Relaxed surfaces of Lu3GdO6 (Ibca)

Miller indices refer to the conventional cell with roughly a = 10.5 Å, b = 10.5 Å, c = 10.5 Å. A slab's termination, or an adsorbate's site, needn't be the most stable one. Unless it was free, the lattice is the bulk crystal's, which may come from another functional.

A (011) slab (8 Gd, 24 Lu and 48 O atoms, net moment 56 μB), relaxed in r2SCAN with the first 33 atoms held:
80
Lattice="9.0679 0 0 -3.0431 8.542 0 0 0 28.9438" pbc="T T F"
Lu 7.76 1.34 11.654
Lu 1.705 5.611 11.654
O 6.884 3.457 11.764
O 3.858 5.03 11.829
O 5.045 7.719 11.783
Lu -1.731 7.616 11.912
O 0.902 4.245 13.168
Gd 4.352 0.128 13.27
O 3.755 2.391 13.264
O 6.738 6.122 13.422
Lu 1.518 2.127 13.506
Lu 4.53 6.398 13.506
O 2.322 6.674 13.59
O 8.348 1.864 13.748
Gd -1.317 4.127 13.742
O 2.133 0.01 13.844
Lu 1.723 5.181 15.1
O 5.219 0.798 15.248
O 4.015 5.078 15.229
O 5.202 7.767 15.183
Lu 4.343 2.915 15.359
Lu -1.713 7.186 15.359
O 2.054 3.03 15.469
O 6.491 3.332 15.488
O -0.443 5.352 15.534
Lu 7.356 1.207 15.617
O -0.695 8.4 16.874
O 2.009 6.335 16.969
Gd 4.341 6.532 16.975
O -0.505 2.273 17.127
Lu -1.506 4.26 17.211
Lu 1.506 8.531 17.211
O 6.561 6.247 17.295
O -0.948 5.096 7.847
O 0.855 0.791 7.867
Lu 7.763 0.782 7.9
O 2.422 3.744 7.898
O 5.629 1.151 8.05
Lu 4.342 2.873 8.145
Lu -1.711 7.158 8.11
O 5.062 7.321 8.122
Lu 1.16 5.464 8.313
O 0.347 7.52 8.258
Gd 1.338 2.256 9.436
O 5.348 4.118 9.436
O 8.044 2.04 9.572
O 2.488 6.533 9.742
Lu 1.529 8.494 9.702
Lu 7.535 4.251 9.755
O 3.567 1.973 9.869
Gd 4.682 6.251 10.03
O 0.641 4.408 10.116
O -2.038 6.425 10.097
Lu 4.761 3.032 11.445
O 5.614 0.934 11.527
O 1.004 1.25 11.499
O 0.44 7.44 11.486
Gd 1.721 1.968 17.392
O 4.048 2.178 17.466
O 6.758 0.132 17.555
Lu -1.321 7.266 18.821
O -0.45 5.188 18.925
O 3.969 5.42 18.912
O 6.501 3.183 18.952
Lu 1.688 5.581 19.073
O 0.844 0.746 19.221
Lu 7.751 1.35 19.151
O 2.044 3.394 19.205
O 0.858 7.718 19.18
Lu 4.335 3.257 19.47
O 6.66 6.616 20.538
O 3.827 8.48 20.516
Lu 1.493 2.058 20.692
Gd 7.291 4.4 20.684
Lu 4.51 6.31 20.747
O 3.612 1.674 20.863
O -0.508 2.597 20.943
Gd 1.778 8.323 21.045
O 2.279 6.175 21.083
O 5.153 4.326 21.187

A (100) slab (8 Gd, 24 Lu and 48 O atoms, net moment 56 μB), relaxed in r2SCAN:
80
Lattice="10.473 0 0 0 10.4861 0 0 0 28.3074" pbc="T T F"
O 9.053 4.082 7.939
O 1.42 9.325 7.939
Lu 9.846 2.578 9.074
Lu 0.627 7.822 9.074
Lu 8.007 5.16 9.341
Lu 2.466 10.403 9.341
O 1.161 1.725 9.997
O 9.312 6.968 9.997
O 6.598 3.728 10.105
O 3.875 8.971 10.105
O 8.736 1.19 10.202
O 1.737 6.433 10.202
O 3.85 1.266 10.586
O 9.315 3.955 10.647
O 6.623 6.509 10.586
O 1.158 9.198 10.647
Gd 5.39 4.964 11.448
Gd 5.083 10.207 11.448
Gd 10.339 0.344 11.536
Lu 7.737 2.605 11.537
Gd 0.134 5.587 11.536
Lu 2.736 7.848 11.537
Lu 2.499 2.462 11.625
Lu 7.974 7.705 11.625
O 6.335 1.29 12.608
O 1.162 3.947 12.629
O 4.137 6.533 12.608
O 9.311 9.19 12.629
O 3.952 3.646 12.849
O 6.521 8.889 12.849
O 1.544 1.136 12.933
O 6.841 4.128 12.941
O 8.929 6.379 12.933
O 3.632 9.371 12.941
O 9.142 1.605 13.106
O 1.331 6.848 13.106
Lu 2.666 5.223 13.788
Lu 7.807 10.466 13.788
Lu 5.515 2.641 14.101
Lu 4.958 7.884 14.101
Lu 0.278 2.641 14.207
Lu 10.195 7.884 14.207
Lu 7.903 5.223 14.519
Lu 2.57 10.466 14.519
O 3.905 1.605 15.201
O 6.568 6.848 15.201
O 6.78 1.136 15.374
O 1.604 4.128 15.366
O 3.693 6.379 15.374
O 8.869 9.371 15.366
O 9.189 3.646 15.458
O 1.284 8.889 15.458
O 1.099 1.29 15.699
O 6.398 3.947 15.678
O 9.374 6.533 15.699
O 4.075 9.19 15.678
Lu 7.735 2.462 16.683
Lu 2.738 7.705 16.683
Gd 5.103 0.344 16.771
Lu 2.5 2.605 16.77
Gd 5.37 5.587 16.771
Lu 7.973 7.848 16.77
Gd 0.154 4.964 16.859
Gd 10.319 10.207 16.859
O 9.087 1.266 17.721
O 4.079 3.955 17.66
O 1.386 6.509 17.721
O 6.394 9.198 17.66
O 3.499 1.19 18.106
O 6.974 6.433 18.106
O 1.362 3.728 18.203
O 9.111 8.971 18.203
O 6.398 1.725 18.31
O 4.075 6.968 18.31
Lu 2.77 5.16 18.967
Lu 7.703 10.403 18.967
Lu 4.609 2.578 19.234
Lu 5.864 7.822 19.234
O 3.817 4.082 20.369
O 6.656 9.325 20.369

A (110) slab (8 Gd, 24 Lu and 48 O atoms, net moment 56 μB), relaxed in r2SCAN with the first 33 atoms held:
80
Lattice="9.0679 0 0 -3.02 8.5502 0 0 0 28.9199" pbc="T T F"
Lu 1.483 2.158 11.741
O 6.708 6.075 11.686
Lu 4.507 6.433 11.741
O 2.306 6.791 11.795
O 8.343 1.947 11.938
Lu -1.342 4.156 11.982
O 2.155 0.022 12.09
O 5.111 0.791 13.438
Gd 1.672 5.231 13.356
O 5.177 7.731 13.421
O 4.004 5.128 13.524
Lu 4.29 2.932 13.591
Lu -1.754 7.207 13.591
O 1.999 2.992 13.744
O 6.456 3.394 13.659
Gd 7.33 1.229 13.827
O -0.548 5.366 13.762
O -0.762 8.499 15.093
O 2.012 6.426 15.245
Lu 4.301 6.579 15.2
Lu 4.496 0.027 15.442
O -0.478 2.346 15.387
Lu 7.519 4.302 15.442
O 6.449 6.259 15.497
O 3.959 2.179 15.639
Lu 1.67 2.025 15.684
O 6.733 0.105 15.791
O 6.519 3.238 17.122
O 3.972 5.612 17.14
Gd -1.359 7.376 17.057
O -0.485 5.211 17.225
Lu 7.725 1.398 17.293
Lu 1.681 5.673 17.293
O 5.372 4.246 7.762
O 8.13 2.117 7.859
O 3.292 1.741 8.02
Lu 1.18 2.358 7.994
O 2.731 6.824 8.002
Lu 7.48 4.262 8.179
Lu 1.511 8.51 8.239
O -2.086 6.37 8.327
O 0.729 4.321 8.414
Lu 4.742 6.208 8.367
Gd 4.603 3.046 9.457
O 0.509 7.484 9.722
O 5.538 0.918 9.795
O 0.934 1.341 9.778
Lu 1.718 5.644 9.797
Lu 7.721 1.364 9.87
O 3.85 5.122 10.023
O 5.013 7.738 10.009
O 6.879 3.483 10.056
Gd -1.749 7.604 10.096
O 0.817 4.305 11.372
Lu 4.286 0.166 11.546
O 3.693 2.372 11.513
O 1.974 3.492 17.329
O 0.79 0.886 17.446
Gd 4.283 3.392 17.471
O 0.88 7.828 17.467
Lu 7.32 4.411 18.899
O 6.652 6.596 18.869
O 3.858 8.545 18.85
O 3.651 1.828 19.066
Lu 1.402 2.184 19.207
O -0.773 2.507 19.204
Lu 4.467 6.422 19.199
O 2.252 6.191 19.372
O 5.158 4.282 19.534
Lu 1.643 8.44 19.47
O 0.898 0.72 20.631
Gd 7.706 0.858 20.741
Lu 4.234 2.887 20.77
O 2.204 3.528 20.848
O -0.919 5.093 20.786
Lu -1.807 7.203 20.805
O 0.368 7.547 20.925
O 5.537 1.283 21.091
Gd 1.137 5.477 21.123
O 5.076 7.22 21.128

A (101) slab (8 Gd, 24 Lu and 48 O atoms, net moment 56 μB), relaxed in r2SCAN with the first 34 atoms held:
80
Lattice="9.0679 0 0 3.0047 8.5556 0 0 0 28.8513" pbc="T T F"
O 8.052 7.29 11.544
Gd 1.676 0.779 11.631
Gd 7.712 5.057 11.631
O 5.492 5.476 11.718
O 10.044 5.15 11.805
O 3.421 7.424 11.815
Lu 4.698 3.329 11.873
Lu 4.716 0.129 13.223
O 9.731 2.053 13.2
O 10.012 8.522 13.198
O 3.428 4.398 13.373
Lu 7.523 2.118 13.481
Lu 4.492 6.396 13.481
O 5.555 8.394 13.588
Lu 10.33 4.108 13.739
O 5.316 2.184 13.762
O 8.039 4.27 13.763
Lu 1.28 0.907 15.088
O 5.562 5.368 15.146
O 3.491 7.317 15.243
O 8.007 7.642 15.157
Gd 4.302 3.458 15.33
Gd 10.339 7.736 15.33
O 9.999 5.502 15.417
O 8.195 1.35 15.504
O 2.083 2.902 15.514
Lu 7.71 5.464 15.572
O 2.298 0.202 16.897
O 5.169 2.08 16.899
Lu 4.697 6.542 16.922
O 8.298 3.912 17.072
Lu 10.535 4.253 17.18
Lu 7.504 8.531 17.18
O 3.705 4.594 17.287
O 8.715 0.876 7.835
O 2.01 3.455 7.823
O 6.553 3.162 7.87
Lu 7.224 5.213 7.909
Gd 4.28 3.485 8.011
Gd 10.34 7.766 8.009
O 8.219 7.113 8.06
O 3.883 1.372 8.209
O 5.253 5.616 8.239
Lu 1.679 1.347 8.289
Lu 7.716 2.255 9.414
O 11.211 6.403 9.435
O 8.334 4.496 9.523
O 5.253 8.214 9.682
Lu 7.457 8.521 9.672
O 6.734 0.286 9.811
Lu 10.553 4.289 9.756
O 0.821 2.198 10.06
O 3.669 4.061 10.088
Lu 4.293 6.28 10.052
O 3.893 1.324 11.446
O 6.862 2.86 11.425
Lu 10.316 7.329 11.406
Lu 7.289 1.957 17.393
O 6.843 6.403 17.486
O 9.699 8.3 17.484
Lu 4.267 3.087 18.806
O 3.769 7.193 18.833
O 2.032 3.012 18.894
O 9.928 5.605 18.889
Gd 1.638 0.807 19.046
O 8.456 1.17 19.139
Gd 7.721 5.037 19.136
O 3.982 0.859 19.155
O 6.447 3.126 19.223
Lu 10.64 7.62 19.444
O 3.961 4.309 20.521
Lu 1.73 4.491 20.539
O 6.706 6.397 20.544
Lu 7.474 2.108 20.699
Lu 4.411 6.435 20.719
O 6.345 0.251 20.868
O 8.801 3.744 20.899
Lu 7.21 8.346 20.926
O 2.08 0.002 21.093
O 2.316 6.466 21.123
